Relaxed point defects in LiYS2 (R-3m)

Each is one defect in a periodic cell, named by the atoms that it adds and removes. Nearby atoms may have rearranged, and its site needn't be the most stable one. Unless it was free, the lattice is the bulk crystal's, which may come from another functional.

One S vacancy (Li12S23Y12, charge +2), loosely relaxed in r2SCAN+rVV10:
47
Lattice="-7.7894 2.2486 -6.1301 -1.9474 -7.8701 -6.1301 -9.7368 1.1243 6.1301" pbc="T T T"
Y -9.734 -3.191 -9.362
S -5.897 -5.655 -7.653
S -11.638 -2.301 -7.671
S -7.844 -2.28 -7.652
Li -15.533 -4.469 -6.185
Li -9.737 -1.192 -6.187
Li -13.71 -1.163 -6.119
Li -11.904 -4.37 -5.949
Li -7.565 -4.365 -5.945
S -11.775 -0.052 -4.677
S -3.848 -6.763 -4.575
S -7.804 -6.737 -4.64
S -17.568 -3.391 -4.566
S -13.663 -3.383 -4.585
S -9.74 -3.386 -4.643
S -5.815 -3.354 -4.586
S -7.787 0.051 -4.576
Y -9.906 1.031 -3.267
Y -5.69 1.047 -3.236
Y -9.72 -5.607 -3.065
Y -5.829 -5.635 -3.071
Y -7.798 -2.231 -3.072
Y -13.584 -5.632 -3.025
Y -15.605 -2.263 -3.034
Y -11.7 -2.278 -3.049
Y -3.888 -2.252 -3.002
Y -13.663 1.126 -3.05
S -9.731 -1.054 -1.557
S -11.621 2.222 -1.555
S -11.668 -4.485 -1.493
S -7.768 -4.485 -1.519
S -13.644 -1.132 -1.525
S -5.863 -1.054 -1.548
S -1.945 -1.12 -1.482
S -15.56 2.259 -1.497
Li -9.688 -3.343 -0.055
Li -11.626 0.036 -0.052
Li -3.979 0.043 -0.057
Li -11.677 -6.733 0.005
Li -13.66 -3.322 -0.043
Li -15.542 -0.049 -0.047
Li -7.818 -0.257 0.177
S -7.817 -2.266 1.548
S -11.675 -2.16 1.485
S -13.554 1.087 1.489
S -9.706 1.141 1.496
Y -9.727 -1.079 3.108

One S vacancy (Li12S23Y12, charge +1, atomic moments summing to 0.4 μB), relaxed in r2SCAN+rVV10:
47
Lattice="-7.7894 2.2486 -6.1301 -1.9474 -7.8701 -6.1301 -9.7368 1.1243 6.1301" pbc="T T T"
Y -9.74 -3.325 -9.271
S -5.885 -5.63 -7.651
S -11.658 -2.282 -7.664
S -7.819 -2.28 -7.65
Li -15.565 -4.478 -6.157
Li -9.735 -1.178 -6.17
Li -13.675 -1.146 -6.115
Li -11.866 -4.396 -6.004
Li -7.611 -4.391 -6.007
S -7.803 -6.738 -4.644
S -3.889 -6.744 -4.619
S -17.532 -3.374 -4.609
S -13.645 -3.364 -4.598
S -9.741 -3.385 -4.644
S -5.824 -3.36 -4.602
S -11.7 -0.007 -4.634
S -7.788 0.009 -4.619
Y -9.786 1.099 -3.163
Y -13.627 -5.623 -3.053
Y -9.73 -5.617 -3.075
Y -5.839 -5.625 -3.077
Y -15.593 -2.255 -3.053
Y -11.683 -2.244 -3.06
Y -7.793 -2.241 -3.078
Y -13.629 1.127 -3.06
Y -5.805 1.1 -3.141
Y -3.892 -2.245 -3.036
S -11.679 -4.488 -1.526
S -7.782 -4.491 -1.527
S -13.636 -1.125 -1.523
S -9.716 -1.08 -1.536
S -5.86 -1.084 -1.535
S -1.943 -1.121 -1.517
S -11.637 2.247 -1.537
S -15.568 2.25 -1.525
Li -11.676 -6.735 -0.004
Li -9.716 -3.368 -0.025
Li -13.636 -3.336 -0.027
Li -15.547 -0.022 -0.028
Li -11.651 0.02 -0.017
Li -3.953 0.036 -0.041
Li -7.81 -0.206 0.126
S -7.791 -2.26 1.533
S -11.679 -2.232 1.512
S -13.617 1.123 1.511
S -9.727 1.13 1.495
Y -9.737 -1.117 3.08

One Y vacancy (Li12S24Y11, charge -3), loosely relaxed in r2SCAN+rVV10:
47
Lattice="-7.7894 2.2486 -6.1301 -1.9474 -7.8701 -6.1301 -9.7368 1.1243 6.1301" pbc="T T T"
Y -9.746 -3.362 -9.198
S -9.735 -5.63 -7.659
S -5.836 -5.62 -7.692
S -11.679 -2.247 -7.685
S -7.777 -2.249 -7.696
Li -15.682 -4.425 -6.305
Li -11.542 -4.581 -5.953
Li -7.909 -4.57 -5.968
Li -9.742 -1.2 -6.047
S -7.698 -6.795 -4.676
S -9.732 -3.274 -4.673
S -3.902 -6.751 -4.577
S -17.524 -3.371 -4.608
S -13.619 -3.385 -4.618
S -5.837 -3.377 -4.629
S -11.692 -0.012 -4.598
S -7.796 -0.01 -4.575
Y -13.533 -5.633 -3.072
Y -5.943 -5.617 -3.067
Y -7.83 -2.351 -3.067
Y -11.64 -2.33 -3.072
Y -3.89 -2.251 -3.072
Y -15.556 -2.244 -3.074
Y -9.757 1.113 -3.067
Y -5.828 1.106 -3.072
Y -13.672 1.201 -3.069
S -5.836 -1.128 -1.556
S -11.772 -4.455 -1.467
S -7.693 -4.449 -1.451
S -13.62 -1.123 -1.547
S -9.734 -1.144 -1.529
S -1.944 -1.128 -1.51
S -15.581 2.145 -1.463
S -11.694 2.253 -1.52
Li -11.556 -6.678 -0.167
Li -9.746 -3.531 -0.186
Li -13.565 -3.403 -0.098
Li -5.889 -3.399 -0.087
Li -15.571 0.069 -0.097
Li -11.633 0.019 0.069
Li -3.964 0.023 0.082
Li -7.794 0.144 0.179
S -9.832 1.068 1.442
S -11.688 -2.256 1.543
S -7.787 -2.238 1.517
S -13.633 1.115 1.54
Y -9.693 -1.036 3.057

One interstitial S atom (Li12S25Y12, charge -2), loosely relaxed in r2SCAN+rVV10:
49
Lattice="-7.7894 2.2486 -6.1301 -1.9474 -7.8701 -6.1301 -9.7368 1.1243 6.1301" pbc="T T T"
Y -9.732 -3.439 -8.972
S -5.778 -5.615 -7.625
S -11.684 -2.187 -7.601
S -7.747 -2.2 -7.625
S -9.835 -5.683 -7.502
Li -3.859 -4.656 -6.109
Li -9.717 -1.025 -6.13
Li -5.96 -1.016 -6.109
Li -7.87 2.203 -6.1
Li -15.718 -4.556 -6.024
Li -11.593 -4.482 -6.025
Li -7.739 -4.469 -6.002
S -7.703 -6.703 -4.553
S -13.639 -3.388 -4.641
S -5.852 -3.38 -4.604
S -9.657 -3.321 -4.553
S -11.711 -0.015 -4.574
S -3.905 -6.807 -4.528
S -17.559 -3.392 -4.492
S -7.847 0.021 -4.527
Y -13.627 -5.739 -3.255
Y -3.785 -2.187 -3.283
Y -15.593 -2.259 -3.059
Y -11.688 -2.311 -3.098
Y -13.687 1.151 -3.096
Y -5.787 -5.599 -3.011
Y -7.741 -2.215 -3.011
Y -9.756 1.112 -3.038
Y -9.634 -5.564 -2.861
Y -5.894 1.158 -2.845
S -13.639 -1.131 -1.571
S -11.724 -4.521 -1.526
S -9.762 -1.167 -1.52
S -5.786 -1.158 -1.473
S -15.62 2.224 -1.525
S -11.732 2.245 -1.52
S -7.679 -4.436 -1.423
S -1.94 -1.122 -1.441
Li -11.723 -0.025 -0.766
Li -5.779 -3.338 -0.044
Li -3.796 -0.037 0.001
Li -9.86 -3.466 0.106
Li -7.735 0.067 0.107
S -11.663 0.011 1.396
S -7.807 -2.249 1.491
S -11.735 -2.778 1.556
S -14.116 1.344 1.555
S -9.261 1.399 1.579
Y -9.836 -1.062 2.875

One interstitial S atom (Li12S25Y12, charge -1, atomic moments summing to 0.7 μB), loosely relaxed in r2SCAN+rVV10:
49
Lattice="-7.7894 2.2486 -6.1301 -1.9474 -7.8701 -6.1301 -9.7368 1.1243 6.1301" pbc="T T T"
Y -9.742 -3.439 -9.032
S -5.813 -5.618 -7.62
S -11.68 -2.196 -7.61
S -7.769 -2.227 -7.621
S -9.824 -5.674 -7.537
Li -3.885 -4.639 -6.096
Li -11.616 -4.442 -6.075
Li -9.729 -1.058 -6.119
Li -5.961 -1.047 -6.096
Li -7.858 2.207 -6.073
Li -15.684 -4.583 -6.024
Li -7.745 -4.473 -6.001
S -7.746 -6.7 -4.552
S -13.649 -3.405 -4.626
S -9.676 -3.36 -4.553
S -5.84 -3.373 -4.592
S -11.721 -0.021 -4.585
S -3.914 -6.792 -4.544
S -17.566 -3.397 -4.534
S -7.84 0.004 -4.542
Y -3.789 -2.189 -3.218
Y -13.637 -5.678 -3.138
Y -15.607 -2.267 -3.07
Y -11.69 -2.308 -3.105
Y -13.685 1.147 -3.104
Y -9.762 1.109 -3.058
Y -5.81 -5.596 -3.02
Y -7.749 -2.238 -3.019
Y -5.9 1.15 -2.902
Y -9.643 -5.569 -2.848
S -13.655 -1.14 -1.571
S -11.724 -4.51 -1.496
S -9.764 -1.161 -1.532
S -5.792 -1.151 -1.481
S -15.61 2.217 -1.497
S -11.728 2.24 -1.531
S -7.703 -4.451 -1.415
S -1.948 -1.126 -1.426
Li -11.748 -0.04 -0.783
Li -5.787 -3.343 -0.045
Li -3.832 -0.031 0.013
Li -9.863 -3.422 0.106
Li -7.706 0.029 0.056
S -11.381 0.18 1.371
S -7.826 -2.249 1.504
S -9.306 1.371 1.538
S -11.769 -2.65 1.559
S -14.023 1.25 1.558
Y -9.79 -1.101 2.989

One interstitial Y atom (Li12S24Y13, charge +3), loosely relaxed in r2SCAN+rVV10:
49
Lattice="-7.7894 2.2486 -6.1301 -1.9474 -7.8701 -6.1301 -9.7368 1.1243 6.1301" pbc="T T T"
Y -9.722 -3.394 -9.026
S -9.791 -5.653 -7.565
S -5.86 -5.58 -7.506
S -11.695 -2.314 -7.49
S -7.759 -2.288 -7.506
Li -11.651 -4.541 -6.11
Li -19.361 -4.435 -6.054
Li -13.708 -1.171 -6.057
Li -7.731 -4.464 -6.013
Li -3.931 -4.49 -5.993
Li -15.646 -4.424 -6.02
Li -9.696 -1.199 -6.047
Li -5.858 -1.165 -5.996
S -7.801 -6.665 -4.57
S -3.862 -6.633 -4.566
S -9.671 -3.426 -4.568
S -11.709 -0.016 -4.553
S -7.674 -0.029 -4.568
S -13.707 -3.485 -4.543
S -17.542 -3.384 -4.493
S -5.785 -3.341 -4.477
Y -9.563 1.221 -3.252
Y -11.692 -2.464 -3.212
Y -13.819 1.223 -3.212
Y -5.831 -5.595 -2.99
Y -15.605 -2.265 -2.999
Y -7.758 -2.252 -2.991
Y -9.676 -5.59 -2.92
Y -5.856 1.146 -2.895
Y -13.642 -5.607 -2.775
Y -3.942 -2.279 -2.757
Li -11.687 -0.005 -2.306
S -13.552 -1.081 -1.518
S -9.822 -1.07 -1.533
S -11.675 2.144 -1.535
S -11.638 -4.462 -1.412
S -7.761 -4.482 -1.417
S -5.9 -1.105 -1.361
S -15.526 2.266 -1.411
S -1.949 -1.128 -1.305
Li -7.809 0.048 0.016
Li -9.708 -3.47 0.113
Li -3.94 0.068 0.086
Y -11.685 -0.001 0.285
S -7.924 -2.259 1.588
S -11.699 -2.234 1.726
S -13.627 1.105 1.729
S -9.74 1.12 1.711
Y -9.73 -1.145 3.353

S in place of one Li atom (Li11S25Y12, charge +1), loosely relaxed in r2SCAN+rVV10:
48
Lattice="-7.7894 2.2486 -6.1301 -1.9474 -7.8701 -6.1301 -9.7368 1.1243 6.1301" pbc="T T T"
Y -9.637 -3.376 -9.208
S -11.671 -2.307 -7.752
S -9.726 -5.621 -7.675
S -7.749 -2.272 -7.657
S -5.854 -5.636 -7.608
Li -15.588 -4.511 -6.071
Li -11.689 -4.523 -6.123
Li -7.827 -4.521 -6.137
Li -9.614 -1.328 -6.036
S -3.908 -6.865 -4.765
S -11.662 0.044 -4.655
S -7.829 -6.734 -4.601
S -13.609 -3.419 -4.586
S -9.723 -3.407 -4.623
S -5.855 -3.4 -4.636
S -17.469 -3.348 -4.604
S -7.78 -0.091 -4.562
Y -3.971 -2.293 -3.153
Y -15.534 -2.273 -3.057
Y -11.668 -2.189 -3.146
Y -13.597 1.124 -3.053
Y -5.844 1.131 -3.126
Y -9.744 -5.615 -3.005
Y -5.927 -5.604 -3.048
Y -7.802 -2.285 -3.044
Y -9.693 1.038 -3.022
Y -13.605 -5.583 -2.932
S -11.619 2.262 -1.563
S -7.75 -4.524 -1.491
S -11.543 -4.252 -1.534
S -13.595 -1.101 -1.519
S -9.716 -1.126 -1.496
S -5.834 -1.142 -1.547
S -15.54 2.222 -1.53
S -1.99 -1.407 -1.315
S -1.065 0.238 -0.41
Li -13.579 -3.16 -0.111
Li -9.695 -3.363 0.013
Li -5.833 -3.365 -0.003
Li -11.668 0.018 0.042
Li -7.802 0.005 -0.008
Li -4.309 -0.001 0.015
Li -15.597 0.083 -0.029
S -7.747 -2.264 1.514
S -11.657 -2.22 1.565
S -13.559 1.134 1.571
S -9.759 1.126 1.619
Y -9.63 -1.16 3.05

S in place of one Li atom (Li11S25Y12, charge +3), loosely relaxed in r2SCAN+rVV10:
48
Lattice="-7.7894 2.2486 -6.1301 -1.9474 -7.8701 -6.1301 -9.7368 1.1243 6.1301" pbc="T T T"
Y -9.633 -3.333 -9.147
S -9.722 -5.611 -7.656
S -11.695 -2.275 -7.736
S -5.792 -5.616 -7.622
S -7.752 -2.205 -7.632
Li -15.664 -4.52 -6.097
Li -11.681 -4.478 -6.13
Li -7.816 -4.522 -6.129
Li -9.888 -1.351 -6.128
Li -13.617 -1.105 -6.074
S -8.267 1.979 -5.974
S -3.717 -6.935 -4.778
S -7.869 0.255 -4.783
S -13.624 -3.332 -4.656
S -7.789 -6.738 -4.615
S -17.508 -3.356 -4.597
S -9.731 -3.36 -4.618
S -5.902 -3.408 -4.622
S -11.619 0.037 -4.627
Y -4.02 -2.321 -3.187
Y -9.783 -5.634 -3.076
Y -13.61 -5.516 -3.146
Y -15.541 -2.235 -3.062
Y -11.69 -2.235 -3.093
Y -13.607 1.115 -3.093
Y -5.967 -5.613 -2.989
Y -7.847 -2.362 -2.993
Y -5.757 1.201 -3.019
Y -9.801 1.094 -2.863
S -5.873 -1.12 -1.607
S -11.698 -4.479 -1.53
S -7.819 -4.515 -1.501
S -9.72 -1.16 -1.511
S -13.603 -1.103 -1.52
S -15.566 2.23 -1.539
S -11.708 2.284 -1.501
S -1.785 -1.023 -1.311
Li -13.587 -3.249 -0.177
Li -15.452 0.014 -0.18
Li -9.772 -3.419 0.033
Li -7.781 -0.008 0.001
Li -4.2 -0.015 -0.001
Li -11.715 -0.025 0.077
S -7.753 -2.256 1.483
S -9.752 1.119 1.502
S -11.688 -2.218 1.563
S -13.611 1.108 1.563
Y -9.648 -1.148 2.988

S in place of one Li atom (Li11S25Y12, charge -1), loosely relaxed in r2SCAN+rVV10:
48
Lattice="-7.7894 2.2486 -6.1301 -1.9474 -7.8701 -6.1301 -9.7368 1.1243 6.1301" pbc="T T T"
Y -9.73 -3.351 -9.23
S -9.705 -5.593 -7.662
S -5.82 -5.646 -7.657
S -11.695 -2.232 -7.67
S -7.757 -2.274 -7.613
Li -15.594 -4.456 -6.128
Li -11.657 -4.541 -6.135
Li -7.806 -4.528 -6.111
Li -9.61 -1.408 -5.996
S -7.813 -6.734 -4.58
S -9.733 -3.406 -4.581
S -5.926 -3.417 -4.642
S -17.475 -3.326 -4.573
S -13.601 -3.293 -4.624
S -7.766 -0.066 -4.575
S -11.675 0.029 -4.583
S -3.955 -6.663 -4.535
Y -3.99 -2.311 -3.238
Y -13.591 -5.51 -3.115
Y -11.668 -2.187 -3.067
Y -13.609 1.112 -3.059
Y -5.846 1.147 -3.104
Y -9.693 1.172 -3.115
Y -9.749 -5.623 -2.962
Y -5.862 -5.626 -3.012
Y -15.568 -2.21 -3.04
Y -7.801 -2.249 -3.021
S -7.781 -4.478 -1.457
S -11.593 -4.3 -1.526
S -13.607 -1.119 -1.488
S -9.713 -1.058 -1.52
S -5.837 -1.122 -1.546
S -15.373 2.228 -1.488
S -11.634 2.242 -1.501
S -2.27 -1.76 -1.285
Li -13.554 -3.458 -0.031
Li -5.793 -3.307 -0.018
Li -11.592 0.002 -0.011
Li -7.843 0 0.043
Li -4.023 0.024 0.028
Li -15.6 0.07 -0.029
Li -9.707 -3.313 0.063
S -11.622 -2.2 1.533
S -13.579 1.133 1.543
S -9.712 1.129 1.529
S -7.829 -2.189 1.591
Y -9.763 -1.014 3.279
S -10.677 0.946 4.998

S in place of one Li atom (Li11S25Y12, charge -3), relaxed in r2SCAN+rVV10:
48
Lattice="-7.7894 2.2486 -6.1301 -1.9474 -7.8701 -6.1301 -9.7368 1.1243 6.1301" pbc="T T T"
S -9.725 -5.613 -11.156
Y -9.732 -3.533 -9.553
S -5.923 -5.65 -7.713
S -9.744 -5.63 -7.713
S -11.61 -2.272 -7.702
S -7.851 -2.306 -7.714
Li -11.594 -4.544 -6.18
Li -9.715 -1.232 -6.232
Li -15.497 -4.493 -6.086
Li -7.869 -4.537 -6.137
Li -3.967 -4.549 -6.132
Li -5.92 -1.155 -6.135
Li -13.607 -1.097 -6.062
S -4.381 -6.514 -4.668
S -7.832 -0.537 -4.667
S -11.712 -0.016 -4.697
S -7.885 -6.7 -4.553
S -9.742 -3.483 -4.553
S -13.552 -3.363 -4.589
S -5.883 -3.396 -4.561
S -17.06 -3.105 -4.645
Y -9.599 1.202 -3.466
Y -5.979 1.207 -3.427
Y -3.918 -2.264 -3.107
Y -11.625 -2.227 -3.081
Y -13.582 1.161 -3.075
Y -13.651 -5.615 -3.023
Y -9.801 -5.663 -2.945
Y -5.904 -5.584 -2.905
Y -7.788 -2.324 -2.906
Y -15.486 -2.197 -2.917
S -2.003 -1.163 -1.59
S -5.824 -1.053 -1.572
S -9.727 -1.029 -1.559
S -11.592 2.208 -1.558
S -11.735 -4.416 -1.526
S -13.516 -1.061 -1.477
S -15.537 2.156 -1.53
S -7.866 -4.544 -1.391
Li -11.602 0.046 -0.079
Li -7.778 0.092 -0.059
Li -4.008 0.096 -0.082
Li -9.737 -3.345 0.016
S -11.671 -2.227 1.456
S -7.734 -2.189 1.54
S -13.602 1.126 1.461
S -9.757 1.113 1.565
Y -9.738 -1.152 3.096

S in place of one Li atom (Li11S25Y12, charge -2, atomic moments summing to 0.7 μB), loosely relaxed in r2SCAN+rVV10:
48
Lattice="-7.7894 2.2486 -6.1301 -1.9474 -7.8701 -6.1301 -9.7368 1.1243 6.1301" pbc="T T T"
S -9.463 -5.456 -11.186
Y -9.743 -3.479 -9.447
S -5.923 -5.653 -7.695
S -9.747 -5.631 -7.695
S -11.639 -2.275 -7.703
S -7.854 -2.305 -7.695
Li -11.615 -4.544 -6.174
Li -9.739 -1.232 -6.217
Li -3.948 -4.566 -6.126
Li -15.477 -4.519 -6.121
Li -7.873 -4.542 -6.124
Li -13.624 -1.111 -6.06
Li -5.926 -1.133 -6.13
S -4.305 -6.601 -4.66
S -17.118 -3.14 -4.668
S -7.866 -0.427 -4.658
S -11.697 -0.007 -4.69
S -7.878 -6.719 -4.572
S -9.756 -3.467 -4.572
S -13.591 -3.366 -4.59
S -5.878 -3.395 -4.589
Y -9.618 1.192 -3.373
Y -5.938 1.172 -3.322
Y -3.912 -2.26 -3.106
Y -11.651 -2.219 -3.096
Y -13.589 1.135 -3.09
Y -9.799 -5.662 -2.971
Y -13.648 -5.623 -3.023
Y -5.908 -5.593 -2.962
Y -7.798 -2.324 -2.965
Y -15.499 -2.204 -2.925
S -11.726 -4.406 -1.552
S -2.003 -1.162 -1.568
S -5.843 -1.076 -1.575
S -9.729 -1.04 -1.569
S -15.523 2.162 -1.552
S -11.604 2.209 -1.568
S -13.551 -1.082 -1.481
S -7.85 -4.535 -1.43
Li -11.615 0.037 -0.078
Li -4.012 0.067 -0.073
Li -9.732 -3.297 -0.009
Li -7.791 0.074 -0.049
S -11.674 -2.242 1.465
S -7.759 -2.221 1.539
S -13.619 1.129 1.466
S -9.763 1.109 1.55
Y -9.742 -1.142 3.1

S in place of one Y atom (Li12S25Y11, charge -1), relaxed in r2SCAN+rVV10:
48
Lattice="-7.7894 2.2486 -6.1301 -1.9474 -7.8701 -6.1301 -9.7368 1.1243 6.1301" pbc="T T T"
Y -9.746 -3.372 -9.236
S -9.736 -5.649 -7.689
S -5.921 -5.616 -7.692
S -11.658 -2.258 -7.655
S -7.795 -2.253 -7.666
Li -11.855 -4.468 -6.331
Li -15.732 -4.435 -6.295
Li -9.837 -0.913 -6.196
Li -7.686 -4.728 -6.111
Li -4.07 -4.446 -6.092
Li -13.64 -1.168 -6.145
S -9.616 -3.531 -4.791
S -7.642 -6.84 -4.686
S -17.528 -3.383 -4.629
S -13.611 -3.404 -4.594
S -5.814 -3.388 -4.584
S -11.678 -0.131 -4.561
S -7.823 -0.113 -4.589
S -3.928 -6.804 -4.517
S -10.299 -5.076 -3.559
Y -15.582 -2.239 -3.099
Y -3.85 -2.246 -3.06
Y -9.757 1.04 -3.055
Y -5.855 1.102 -3.136
Y -13.653 1.168 -3.079
Y -5.933 -5.659 -3.042
Y -11.632 -2.471 -3.003
Y -7.735 -2.327 -2.96
Y -13.604 -5.557 -2.94
S -13.635 -1.156 -1.575
S -9.745 -1.207 -1.491
S -5.802 -1.117 -1.539
S -1.913 -1.104 -1.495
S -15.561 2.171 -1.458
S -11.684 2.184 -1.481
S -7.726 -4.47 -1.449
S -12.033 -4.371 -1.139
Li -11.589 -6.654 -0.122
Li -9.77 -3.482 -0.078
Li -11.96 -0.133 -0.119
Li -15.619 0.032 -0.072
Li -7.525 0.049 0.038
Li -3.88 0.015 0.113
S -7.797 -2.222 1.523
S -9.547 1.385 1.53
S -11.616 -2.147 1.58
S -13.564 1.123 1.563
Y -9.644 -1.086 3.15

S in place of one Y atom (Li12S25Y11, charge -3), loosely relaxed in r2SCAN+rVV10:
48
Lattice="-7.7894 2.2486 -6.1301 -1.9474 -7.8701 -6.1301 -9.7368 1.1243 6.1301" pbc="T T T"
Y -9.708 -3.366 -9.194
S -9.651 -5.598 -7.66
S -5.754 -5.633 -7.707
S -11.651 -2.238 -7.663
S -7.741 -2.318 -7.614
Li -15.677 -4.42 -6.318
Li -11.568 -4.162 -6.059
Li -7.925 -4.546 -5.953
Li -9.697 -1.136 -5.97
S -7.593 -6.788 -4.725
S -17.466 -3.356 -4.589
S -13.572 -3.304 -4.577
S -5.786 -3.344 -4.602
S -9.717 -3.241 -4.641
S -3.854 -6.744 -4.536
S -11.66 0.019 -4.546
S -7.784 0.014 -4.528
Y -13.378 -5.625 -3.094
Y -5.916 -5.599 -3.082
Y -7.804 -2.319 -3.054
Y -5.774 1.112 -3.064
Y -13.691 1.237 -3.08
Y -11.614 -2.294 -3.007
Y -15.5 -2.246 -3.046
Y -3.858 -2.214 -2.999
Y -9.728 1.134 -2.989
S -11.748 2.303 -1.572
S -7.663 -4.433 -1.451
S -13.602 -1.082 -1.516
S -9.685 -1.15 -1.495
S -5.819 -1.113 -1.509
S -1.916 -1.106 -1.467
S -11.796 -4.339 -1.33
S -15.511 2.053 -1.286
Li -11.472 -6.64 -0.158
Li -9.68 -3.543 -0.204
Li -13.637 -3.375 -0.06
Li -5.885 -3.38 -0.016
Li -15.535 -0.026 0.014
Li -11.899 -0.201 0.087
Li -3.833 0.049 0.084
Li -7.578 0.106 0.067
S -10.171 1.434 0.788
S -7.8 -2.235 1.548
S -11.637 -2.191 1.618
S -13.585 1.106 1.594
S -8.905 1.259 2.452
Y -9.657 -1.132 3.211

S in place of one Y atom (Li12S25Y11, charge -5), loosely relaxed in r2SCAN+rVV10:
48
Lattice="-7.7894 2.2486 -6.1301 -1.9474 -7.8701 -6.1301 -9.7368 1.1243 6.1301" pbc="T T T"
Y -9.751 -3.367 -9.128
S -5.781 -5.607 -7.728
S -11.706 -2.223 -7.651
S -7.737 -2.211 -7.735
S -9.749 -5.637 -7.569
Li -15.426 -4.803 -6.14
Li -4.032 -4.607 -6.081
Li -6.003 -1.18 -6.073
Li -9.633 -1.039 -6.062
Li -7.803 -4.504 -6.011
Li -11.274 -4.946 -5.482
S -7.557 -6.771 -4.78
S -9.645 -3.162 -4.787
S -13.578 -3.438 -4.666
S -17.535 -3.368 -4.582
S -5.815 -3.359 -4.628
S -11.669 0.002 -4.607
S -3.903 -6.737 -4.488
S -7.789 -0.022 -4.48
S -10.593 -6.117 -3.359
Y -13.285 -5.678 -3.102
Y -11.614 -2.364 -3.133
Y -15.561 -2.251 -3.146
Y -13.684 1.236 -3.134
Y -5.931 -5.61 -3.043
Y -7.826 -2.352 -3.041
Y -3.85 -2.237 -2.988
Y -9.768 1.117 -3.008
Y -5.836 1.122 -3.006
S -13.627 -1.124 -1.699
S -9.744 -1.2 -1.631
S -11.762 2.28 -1.627
S -5.826 -1.154 -1.535
S -1.932 -1.113 -1.477
S -7.736 -4.479 -1.421
Li -10.067 -5.814 -1.152
S -11.918 -4.176 -1.242
S -15.41 1.882 -1.249
Li -5.872 -3.385 -0.115
Li -9.908 -3.095 -0.017
Li -12.316 -0.396 0.098
Li -3.771 0.052 0.074
Li -7.963 0.589 0.645
S -10.525 0.673 0.909
S -7.822 -2.176 1.478
S -11.711 -2.3 1.639
S -13.691 1.108 1.644
Y -9.62 -0.79 3.028

S in place of one Y atom (Li12S25Y11, charge -2, atomic moments summing to 0.7 μB), loosely relaxed in r2SCAN+rVV10:
48
Lattice="-7.7894 2.2486 -6.1301 -1.9474 -7.8701 -6.1301 -9.7368 1.1243 6.1301" pbc="T T T"
Y -9.703 -3.328 -9.214
S -9.671 -5.589 -7.684
S -5.803 -5.595 -7.691
S -11.648 -2.24 -7.674
S -7.746 -2.229 -7.682
Li -15.621 -4.385 -6.271
Li -5.851 -1.192 -6.161
Li -3.974 -4.501 -6.148
Li -11.545 -4.303 -6.138
Li -9.709 -1.152 -6.044
Li -7.936 -4.59 -5.942
S -7.658 -6.796 -4.67
S -9.716 -3.244 -4.679
S -3.871 -6.734 -4.567
S -13.569 -3.384 -4.595
S -5.821 -3.359 -4.622
S -17.483 -3.344 -4.614
S -11.671 0.011 -4.578
S -7.769 0.01 -4.571
S -10.83 -6.28 -3.25
Y -5.918 -5.599 -3.059
Y -11.606 -2.292 -3.066
Y -7.819 -2.327 -3.063
Y -15.532 -2.215 -3.092
Y -5.791 1.131 -3.095
Y -13.639 1.209 -3.057
Y -13.514 -5.604 -3.009
Y -3.878 -2.246 -3.047
Y -9.715 1.13 -3.049
S -5.816 -1.102 -1.551
S -13.604 -1.116 -1.547
S -9.71 -1.118 -1.505
S -1.948 -1.123 -1.493
S -11.661 2.268 -1.514
S -7.669 -4.429 -1.44
S -11.787 -4.345 -1.316
S -15.49 2.074 -1.299
Li -9.654 -3.466 -0.142
Li -5.84 -3.382 -0.069
Li -11.584 -6.704 -0.027
Li -11.909 -0.158 -0.011
Li -7.511 0.023 -0.018
Li -3.904 0.03 0.092
S -9.813 1.134 1.096
S -7.772 -2.177 1.529
S -11.648 -2.186 1.562
S -13.565 1.119 1.568
Y -9.66 -1.035 3.126

S in place of one Y atom (Li12S25Y11, charge -4, atomic moments summing to 0.7 μB), loosely relaxed in r2SCAN+rVV10:
48
Lattice="-7.7894 2.2486 -6.1301 -1.9474 -7.8701 -6.1301 -9.7368 1.1243 6.1301" pbc="T T T"
Y -9.742 -3.368 -9.148
S -5.793 -5.611 -7.704
S -7.75 -2.218 -7.703
S -9.747 -5.633 -7.584
S -11.704 -2.238 -7.65
Li -15.422 -4.773 -6.135
Li -3.983 -4.594 -6.085
Li -5.966 -1.163 -6.084
Li -9.656 -1.086 -6.054
Li -7.816 -4.512 -5.971
Li -11.366 -4.755 -5.714
S -7.589 -6.782 -4.733
S -9.67 -3.184 -4.73
S -17.523 -3.373 -4.573
S -13.589 -3.437 -4.636
S -5.829 -3.369 -4.594
S -11.674 0.004 -4.603
S -3.917 -6.719 -4.502
S -7.781 -0.035 -4.503
S -10.718 -6.199 -3.488
Y -11.629 -2.326 -3.115
Y -15.568 -2.247 -3.116
Y -9.745 1.121 -3.058
Y -13.668 1.214 -3.115
Y -13.357 -5.655 -3.04
Y -5.943 -5.621 -3.028
Y -7.834 -2.34 -3.028
Y -3.875 -2.236 -2.983
Y -5.837 1.111 -3.023
S -9.758 -1.162 -1.588
S -13.637 -1.128 -1.64
S -11.725 2.247 -1.587
S -5.842 -1.15 -1.517
S -1.942 -1.123 -1.479
S -7.783 -4.497 -1.412
S -11.858 -4.206 -1.269
S -15.413 1.944 -1.265
Li -10.012 -5.785 -1.145
Li -5.891 -3.403 -0.077
Li -9.89 -3.106 -0.002
Li -12.228 -0.327 0.051
Li -3.817 0.052 0.074
Li -7.853 0.402 0.417
S -10.393 0.751 1.003
S -7.822 -2.182 1.496
S -11.711 -2.266 1.634
S -13.657 1.106 1.631
Y -9.63 -0.873 3.09
